Relaxed structures from a DFT study of the perfect screw dislocation in Ge (Fd-3m)

They can include metastable forms and reference structures, such as a clean host or a free molecule. Learned potentials proposed many of the starting structures, and made any amorphous part.

A clean dipole's atoms and cell (Ge576), relaxed in r2SCAN:
576
Lattice="21.4498 -19.7101 2.0065 20.5579 19.7101 -2.0125 0 0 16.0607" pbc="T T T"
Ge 12.383 9.381 -0.888
Ge 14.741 10.077 -0.696
Ge 28.711 10.363 -0.728
Ge 24.049 6.204 -0.553
Ge 19.368 6.93 -0.557
Ge 26.359 7.082 -0.643
Ge 26.369 9.543 -0.592
Ge 14.746 12.491 -0.629
Ge 19.357 9.392 -0.526
Ge 21.668 10.255 -0.491
Ge 21.634 12.716 -0.357
Ge 16.995 13.484 -0.396
Ge 23.933 13.589 -0.366
Ge 17.009 15.959 -0.142
Ge 23.714 16.035 -0.049
Ge 19.269 16.807 -0.026
Ge 1.951 -0.396 0.286
Ge 39.292 0.354 0.382
Ge 4.248 0.47 0.369
Ge 36.978 -0.5 0.473
Ge 4.218 2.93 0.495
Ge 6.523 3.79 0.612
Ge 6.522 6.242 0.638
Ge 10.987 -3.716 0.694
Ge 8.878 -0.236 0.655
Ge 34.553 3.639 0.764
Ge 34.558 6.104 0.818
Ge 8.853 7.025 0.819
Ge 10.556 -6.155 0.923
Ge 11.222 0.468 0.881
Ge 11.227 2.918 0.914
Ge 31.491 -6.134 1.082
Ge 8.848 -2.629 1.116
Ge 32.187 0.458 1.146
Ge 32.211 2.91 1.091
Ge 11.194 10.209 1.075
Ge 13.562 3.652 1.23
Ge 13.56 6.113 1.174
Ge 29.86 7.023 1.17
Ge 29.86 9.485 1.226
Ge 27.531 3.791 1.331
Ge 27.527 6.242 1.325
Ge 8.173 -6.86 1.401
Ge 31.682 -3.664 1.367
Ge 15.892 6.897 1.351
Ge 15.889 9.35 1.366
Ge 25.166 10.318 1.448
Ge 15.946 -0.543 1.537
Ge 29.85 -0.293 1.476
Ge 18.24 2.798 1.457
Ge 25.23 2.927 1.493
Ge 20.555 3.67 1.514
Ge 20.548 6.132 1.461
Ge 22.863 6.994 1.46
Ge 22.853 9.455 1.499
Ge 18.195 10.208 1.486
Ge 18.268 0.333 1.613
Ge 25.259 0.467 1.633
Ge 18.167 12.669 1.6
Ge 25.135 12.777 1.588
Ge 22.962 -0.396 1.701
Ge 20.466 13.53 1.686
Ge 20.819 -3.728 2.021
Ge 27.578 -3.655 1.998
Ge 23.098 -2.851 1.954
Ge 20.373 15.983 1.981
Ge 22.652 16.86 2.045
Ge 5.414 -2.817 2.051
Ge 16.132 -2.966 2.178
Ge 20.91 -6.181 2.317
Ge 29.717 -2.612 2.323
Ge 40.494 -0.463 2.332
Ge 0.782 0.419 2.329
Ge 18.611 -7.043 2.402
Ge 25.581 -6.933 2.419
Ge 5.425 -0.347 2.357
Ge 21.009 -16.032 2.493
Ge 20.999 -13.573 2.545
Ge 23.314 -12.715 2.544
Ge 23.301 -10.255 2.505
Ge 18.639 -9.504 2.517
Ge 27.893 -6.071 2.509
Ge 18.698 -16.898 2.551
Ge 16.332 -10.364 2.637
Ge 25.614 -9.391 2.562
Ge 35.716 0.301 2.583
Ge 7.676 0.644 2.576
Ge 38.054 3.616 2.575
Ge 16.333 -12.819 2.652
Ge 13.996 -6.36 2.705
Ge 12.063 -2.905 2.745
Ge 35.723 2.784 2.713
Ge 7.675 3.058 2.665
Ge 30.305 -10.224 2.772
Ge 35.132 -3.988 2.804
Ge 11.64 -9.5 2.93
Ge 11.646 -7.055 2.909
Ge 12.359 -0.438 2.928
Ge 10.033 3.753 2.873
Ge 10.039 6.207 2.871
Ge 33.382 6.933 2.873
Ge 32.651 -7.056 3.103
Ge 33.363 -0.436 3.081
Ge 31.036 3.747 3.137
Ge 31.042 6.198 3.138
Ge 12.379 6.949 3.138
Ge 12.372 9.408 3.131
Ge 14.127 -3.987 3.206
Ge 35 -6.361 3.306
Ge 33.069 -2.903 3.265
Ge 14.721 2.78 3.295
Ge 28.678 3.055 3.346
Ge 14.694 10.208 3.33
Ge 28.691 10.361 3.285
Ge 14.712 0.299 3.425
Ge 28.678 0.642 3.434
Ge 17.058 3.596 3.43
Ge 17.063 6.056 3.368
Ge 26.368 7.051 3.373
Ge 26.362 9.521 3.422
Ge 14.686 12.677 3.407
Ge 6.889 -6.07 3.504
Ge 21.75 2.878 3.537
Ge 24.061 3.742 3.501
Ge 24.048 6.203 3.46
Ge 19.373 6.933 3.46
Ge 19.37 9.398 3.491
Ge 21.683 10.255 3.527
Ge 16.993 13.479 3.619
Ge 8.714 -2.611 3.687
Ge 19.488 -0.456 3.677
Ge 26.428 -0.348 3.654
Ge 21.786 0.419 3.683
Ge 21.649 12.715 3.66
Ge 23.953 13.592 3.653
Ge 37.136 -2.965 3.83
Ge 16.824 15.93 3.844
Ge 6.575 -3.654 4.014
Ge 24.157 -3.672 4.05
Ge 19.715 -2.899 4.027
Ge 26.417 -2.817 3.96
Ge 23.862 16.039 4.008
Ge 19.117 16.808 3.969
Ge 17.456 -3.75 4.144
Ge 1.959 -0.395 4.31
Ge 22.079 -6.996 4.359
Ge 17.442 -6.226 4.399
Ge 24.376 -6.117 4.367
Ge 39.271 0.334 4.389
Ge 4.257 0.467 4.378
Ge 22.196 -16.831 4.481
Ge 24.508 -15.97 4.517
Ge 19.802 -10.316 4.53
Ge 22.113 -9.455 4.492
Ge 36.949 -0.543 4.471
Ge 8.846 -0.293 4.535
Ge 4.226 2.927 4.519
Ge 17.493 -13.625 4.649
Ge 24.498 -13.507 4.558
Ge 19.813 -12.777 4.559
Ge 26.819 -12.659 4.646
Ge 26.822 -10.188 4.595
Ge 15.193 -7.218 4.633
Ge 29.177 -6.863 4.612
Ge 10.677 -3.664 4.645
Ge 15.189 -9.631 4.7
Ge 29.157 -9.352 4.729
Ge 6.528 3.793 4.681
Ge 6.526 6.245 4.688
Ge 34.565 3.649 4.782
Ge 34.563 6.109 4.841
Ge 8.86 7.03 4.843
Ge 12.831 -10.325 4.893
Ge 10.487 -6.135 4.931
Ge 29.851 -2.632 4.895
Ge 11.184 0.458 4.863
Ge 11.207 2.909 4.916
Ge 31.56 -6.157 5.089
Ge 32.224 0.467 5.128
Ge 32.231 2.916 5.097
Ge 11.2 10.234 5.108
Ge 13.549 3.638 5.24
Ge 13.554 6.102 5.184
Ge 29.861 7.033 5.186
Ge 29.864 9.498 5.232
Ge 31.991 -3.717 5.315
Ge 15.889 6.884 5.334
Ge 15.89 9.334 5.327
Ge 8.136 -6.861 5.417
Ge 29.881 -0.238 5.356
Ge 27.529 3.793 5.398
Ge 27.53 6.246 5.371
Ge 15.975 -0.499 5.536
Ge 18.254 2.816 5.475
Ge 25.223 2.932 5.516
Ge 20.567 3.68 5.526
Ge 20.555 6.141 5.475
Ge 22.87 7.002 5.477
Ge 22.864 9.464 5.52
Ge 18.19 10.204 5.492
Ge 25.18 10.333 5.465
Ge 18.288 0.357 5.631
Ge 25.253 0.472 5.643
Ge 18.163 12.665 5.62
Ge 25.155 12.798 5.609
Ge 22.957 -0.395 5.728
Ge 20.461 13.526 5.687
Ge 14.059 -3.944 5.761
Ge 27.792 -3.61 5.903
Ge 20.333 15.982 5.921
Ge 23.049 -2.846 6.045
Ge 22.602 16.863 5.987
Ge 20.78 -3.728 6.11
Ge 16.229 -2.915 6.088
Ge 5.596 -2.793 6.142
Ge 20.908 -6.183 6.344
Ge 40.477 -0.455 6.345
Ge 0.773 0.419 6.341
Ge 18.61 -7.045 6.415
Ge 25.6 -6.913 6.417
Ge 5.422 -0.344 6.381
Ge 21.002 -16.039 6.503
Ge 23.307 -10.247 6.512
Ge 18.638 -9.504 6.542
Ge 27.923 -6.041 6.501
Ge 18.686 -16.909 6.554
Ge 20.996 -13.575 6.556
Ge 23.312 -12.711 6.555
Ge 25.624 -9.379 6.56
Ge 14.004 -6.272 6.583
Ge 11.985 -2.86 6.609
Ge 35.706 0.273 6.604
Ge 7.729 0.454 6.59
Ge 38.06 3.587 6.594
Ge 16.339 -12.821 6.701
Ge 16.338 -10.372 6.708
Ge 35.721 2.763 6.73
Ge 7.72 2.923 6.682
Ge 30.311 -10.214 6.801
Ge 11.646 -9.476 6.928
Ge 11.668 -7.02 6.879
Ge 12.328 -0.415 6.922
Ge 10.04 3.728 6.894
Ge 10.035 6.186 6.889
Ge 33.379 6.944 6.886
Ge 33.332 -0.418 7.117
Ge 31.045 3.734 7.144
Ge 31.039 6.195 7.15
Ge 12.382 9.381 7.142
Ge 32.671 -7.02 7.163
Ge 12.375 6.928 7.151
Ge 14.715 2.77 7.31
Ge 14.741 10.077 7.335
Ge 28.712 10.364 7.303
Ge 32.988 -2.861 7.432
Ge 14.703 0.277 7.435
Ge 28.725 2.926 7.359
Ge 17.049 3.608 7.444
Ge 17.047 6.08 7.385
Ge 26.36 7.083 7.388
Ge 26.37 9.544 7.439
Ge 14.745 12.491 7.401
Ge 35.007 -6.273 7.457
Ge 6.92 -6.04 7.541
Ge 28.733 0.456 7.452
Ge 24.052 3.741 7.52
Ge 24.049 6.205 7.477
Ge 19.368 6.93 7.474
Ge 19.357 9.393 7.504
Ge 21.668 10.255 7.539
Ge 21.74 2.88 7.555
Ge 16.994 13.483 7.634
Ge 19.476 -0.46 7.693
Ge 26.426 -0.344 7.661
Ge 21.778 0.42 7.702
Ge 21.634 12.715 7.673
Ge 23.933 13.589 7.664
Ge 26.601 -2.794 7.9
Ge 17.01 15.958 7.89
Ge 24.309 -3.675 8.023
Ge 37.232 -2.917 7.954
Ge 23.713 16.035 7.981
Ge 19.27 16.808 8.005
Ge 6.788 -3.609 8.138
Ge 19.564 -2.906 8.062
Ge 17.271 -3.781 8.189
Ge 35.062 -3.945 8.279
Ge 1.952 -0.396 8.316
Ge 22.094 -6.995 8.373
Ge 17.438 -6.232 8.415
Ge 24.401 -6.124 8.379
Ge 39.29 0.355 8.412
Ge 4.248 0.471 8.398
Ge 22.184 -16.831 8.494
Ge 24.495 -15.97 8.527
Ge 19.815 -10.316 8.544
Ge 22.128 -9.456 8.507
Ge 36.977 -0.502 8.505
Ge 4.217 2.93 8.525
Ge 24.49 -13.506 8.57
Ge 19.818 -12.782 8.575
Ge 26.801 -10.169 8.61
Ge 15.131 -7.034 8.627
Ge 29.139 -6.859 8.625
Ge 6.523 3.79 8.642
Ge 17.507 -13.66 8.666
Ge 26.799 -12.629 8.659
Ge 15.138 -9.503 8.705
Ge 29.136 -9.346 8.745
Ge 10.989 -3.715 8.726
Ge 8.878 -0.237 8.685
Ge 6.522 6.242 8.669
Ge 34.552 3.639 8.794
Ge 34.558 6.104 8.849
Ge 8.853 7.025 8.85
Ge 12.815 -10.306 8.905
Ge 11.221 0.468 8.912
Ge 11.226 2.917 8.944
Ge 10.557 -6.154 8.954
Ge 31.491 -6.134 9.112
Ge 8.847 -2.631 9.146
Ge 32.211 2.91 9.121
Ge 11.194 10.209 9.105
Ge 32.188 0.458 9.175
Ge 13.56 6.113 9.204
Ge 29.86 7.023 9.2
Ge 13.561 3.651 9.261
Ge 29.86 9.484 9.257
Ge 8.175 -6.859 9.431
Ge 31.682 -3.664 9.397
Ge 27.531 3.791 9.361
Ge 27.527 6.241 9.355
Ge 15.892 6.896 9.381
Ge 15.889 9.349 9.395
Ge 29.85 -0.293 9.506
Ge 18.24 2.798 9.487
Ge 25.229 2.927 9.523
Ge 20.555 3.67 9.545
Ge 20.548 6.132 9.491
Ge 22.863 6.994 9.49
Ge 22.853 9.455 9.529
Ge 18.195 10.208 9.516
Ge 25.166 10.318 9.479
Ge 15.946 -0.543 9.566
Ge 18.268 0.333 9.643
Ge 18.166 12.669 9.631
Ge 25.135 12.777 9.618
Ge 22.963 -0.396 9.732
Ge 25.26 0.467 9.664
Ge 20.465 13.53 9.715
Ge 27.579 -3.655 10.028
Ge 23.098 -2.851 9.984
Ge 20.374 15.983 10.011
Ge 20.819 -3.727 10.052
Ge 5.413 -2.816 10.081
Ge 22.652 16.86 10.076
Ge 16.132 -2.965 10.208
Ge 20.91 -6.18 10.347
Ge 18.611 -7.043 10.433
Ge 25.581 -6.933 10.449
Ge 29.718 -2.612 10.353
Ge 40.493 -0.461 10.36
Ge 5.426 -0.346 10.387
Ge 0.782 0.418 10.361
Ge 21.012 -16.033 10.525
Ge 23.301 -10.255 10.535
Ge 18.639 -9.504 10.547
Ge 27.894 -6.071 10.54
Ge 18.7 -16.897 10.583
Ge 20.997 -13.573 10.576
Ge 23.312 -12.715 10.574
Ge 25.613 -9.391 10.592
Ge 35.716 0.301 10.614
Ge 7.676 0.644 10.607
Ge 38.054 3.616 10.606
Ge 16.333 -12.819 10.682
Ge 16.332 -10.364 10.668
Ge 13.997 -6.36 10.735
Ge 35.723 2.784 10.743
Ge 7.675 3.058 10.696
Ge 30.305 -10.224 10.802
Ge 35.131 -3.988 10.834
Ge 12.065 -2.903 10.776
Ge 11.647 -7.055 10.939
Ge 10.033 3.753 10.903
Ge 10.039 6.208 10.902
Ge 33.382 6.934 10.903
Ge 11.64 -9.5 10.961
Ge 12.36 -0.437 10.959
Ge 32.65 -7.056 11.133
Ge 33.362 -0.436 11.111
Ge 14.128 -3.987 11.237
Ge 31.036 3.747 11.167
Ge 31.042 6.198 11.169
Ge 12.379 6.949 11.168
Ge 12.372 9.408 11.162
Ge 35 -6.361 11.336
Ge 33.068 -2.903 11.296
Ge 14.721 2.78 11.326
Ge 28.691 10.361 11.315
Ge 28.678 3.055 11.376
Ge 17.063 6.055 11.398
Ge 26.369 7.05 11.403
Ge 14.695 10.208 11.36
Ge 14.686 12.676 11.437
Ge 6.889 -6.069 11.534
Ge 14.713 0.299 11.456
Ge 28.68 0.642 11.465
Ge 17.058 3.596 11.461
Ge 24.061 3.741 11.531
Ge 24.048 6.203 11.491
Ge 19.373 6.933 11.49
Ge 19.369 9.397 11.521
Ge 26.362 9.521 11.452
Ge 21.75 2.878 11.567
Ge 21.682 10.255 11.557
Ge 16.993 13.478 11.65
Ge 8.712 -2.612 11.718
Ge 19.488 -0.457 11.707
Ge 26.429 -0.348 11.685
Ge 21.786 0.419 11.713
Ge 21.648 12.715 11.691
Ge 23.952 13.591 11.683
Ge 37.136 -2.966 11.861
Ge 16.825 15.929 11.874
Ge 6.574 -3.654 12.044
Ge 26.417 -2.817 11.99
Ge 23.862 16.038 12.039
Ge 19.118 16.807 11.999
Ge 24.158 -3.673 12.08
Ge 19.715 -2.899 12.057
Ge 17.455 -3.751 12.174
Ge 1.958 -0.396 12.341
Ge 22.079 -6.995 12.389
Ge 17.442 -6.225 12.43
Ge 24.376 -6.117 12.398
Ge 39.271 0.334 12.419
Ge 4.256 0.467 12.408
Ge 22.198 -16.832 12.513
Ge 24.509 -15.968 12.548
Ge 22.113 -9.455 12.523
Ge 36.95 -0.544 12.501
Ge 4.227 2.928 12.549
Ge 24.498 -13.507 12.588
Ge 19.813 -12.777 12.59
Ge 19.802 -10.316 12.56
Ge 26.822 -10.188 12.626
Ge 29.178 -6.863 12.643
Ge 8.846 -0.293 12.565
Ge 17.494 -13.625 12.679
Ge 26.819 -12.659 12.676
Ge 15.19 -9.632 12.73
Ge 15.193 -7.218 12.664
Ge 10.678 -3.664 12.675
Ge 6.529 3.793 12.712
Ge 6.526 6.245 12.718
Ge 29.158 -9.352 12.76
Ge 34.564 3.65 12.811
Ge 12.831 -10.325 12.923
Ge 29.851 -2.631 12.925
Ge 11.183 0.457 12.893
Ge 11.207 2.909 12.947
Ge 34.563 6.11 12.871
Ge 8.86 7.03 12.873
Ge 10.488 -6.134 12.96
Ge 31.561 -6.157 13.119
Ge 32.23 2.916 13.127
Ge 11.2 10.234 13.139
Ge 32.225 0.467 13.16
Ge 13.554 6.102 13.214
Ge 29.861 7.033 13.216
Ge 31.991 -3.717 13.346
Ge 13.549 3.637 13.271
Ge 29.865 9.498 13.262
Ge 8.137 -6.861 13.447
Ge 29.882 -0.238 13.387
Ge 27.529 3.793 13.429
Ge 27.529 6.246 13.401
Ge 15.889 6.883 13.365
Ge 15.89 9.334 13.358
Ge 18.254 2.817 13.506
Ge 25.223 2.931 13.546
Ge 20.556 6.141 13.506
Ge 22.871 7.003 13.507
Ge 18.19 10.204 13.523
Ge 25.18 10.334 13.495
Ge 15.975 -0.499 13.566
Ge 20.567 3.68 13.556
Ge 22.864 9.465 13.551
Ge 18.163 12.664 13.65
Ge 25.157 12.799 13.64
Ge 18.288 0.357 13.661
Ge 25.253 0.472 13.673
Ge 20.461 13.526 13.718
Ge 14.059 -3.944 13.793
Ge 22.957 -0.395 13.758
Ge 27.792 -3.61 13.933
Ge 20.334 15.982 13.951
Ge 22.603 16.863 14.018
Ge 20.78 -3.728 14.14
Ge 16.229 -2.915 14.118
Ge 23.049 -2.846 14.075
Ge 5.596 -2.794 14.173
Ge 18.61 -7.044 14.445
Ge 25.6 -6.913 14.447
Ge 20.908 -6.184 14.375
Ge 40.476 -0.456 14.374
Ge 5.42 -0.345 14.411
Ge 0.772 0.418 14.372
Ge 21.002 -16.039 14.534
Ge 23.307 -10.247 14.542
Ge 27.924 -6.041 14.531
Ge 18.686 -16.909 14.584
Ge 20.996 -13.575 14.586
Ge 23.312 -12.71 14.585
Ge 18.638 -9.504 14.573
Ge 25.624 -9.379 14.59
Ge 14.004 -6.272 14.614
Ge 11.985 -2.86 14.639
Ge 35.706 0.274 14.634
Ge 7.728 0.454 14.619
Ge 38.059 3.586 14.623
Ge 16.339 -12.822 14.732
Ge 16.339 -10.373 14.739
Ge 7.72 2.923 14.713
Ge 30.311 -10.214 14.832
Ge 35.719 2.765 14.758
Ge 11.668 -7.02 14.91
Ge 10.04 3.728 14.925
Ge 10.035 6.186 14.919
Ge 33.379 6.944 14.916
Ge 11.646 -9.476 14.959
Ge 12.328 -0.416 14.952
Ge 33.333 -0.419 15.149
Ge 32.672 -7.02 15.194
Ge 31.045 3.734 15.174
Ge 31.039 6.195 15.18
Ge 12.375 6.928 15.181
Ge 14.715 2.77 15.34
Ge 28.725 2.926 15.389
Ge 17.047 6.08 15.416
Ge 35.009 -6.274 15.488
Ge 32.988 -2.862 15.462
Ge 14.703 0.277 15.466
Ge 28.733 0.456 15.482
Ge 17.05 3.608 15.475
Ge 6.922 -6.04 15.571
Ge 21.74 2.88 15.586
Ge 24.052 3.74 15.551
Ge 19.476 -0.46 15.723
Ge 26.426 -0.344 15.692
Ge 21.777 0.42 15.732
Ge 26.601 -2.794 15.93
Ge 37.231 -2.916 15.982
Ge 24.309 -3.675 16.053
Ge 19.564 -2.906 16.093
Ge 17.27 -3.781 16.22
Ge 6.79 -3.609 16.168
Ge 35.063 -3.946 16.309
Ge 22.095 -6.996 16.403
Ge 17.438 -6.232 16.445
Ge 24.401 -6.124 16.41
Ge 22.184 -16.831 16.524
Ge 22.129 -9.456 16.538
Ge 24.495 -15.971 16.558
Ge 24.49 -13.507 16.6
Ge 19.819 -12.781 16.605
Ge 19.815 -10.316 16.574
Ge 26.801 -10.169 16.64
Ge 17.509 -13.661 16.698
Ge 26.8 -12.629 16.69
Ge 15.138 -9.503 16.735
Ge 15.13 -7.034 16.658
Ge 29.14 -6.859 16.656
Ge 29.136 -9.346 16.775
Ge 12.816 -10.306 16.935
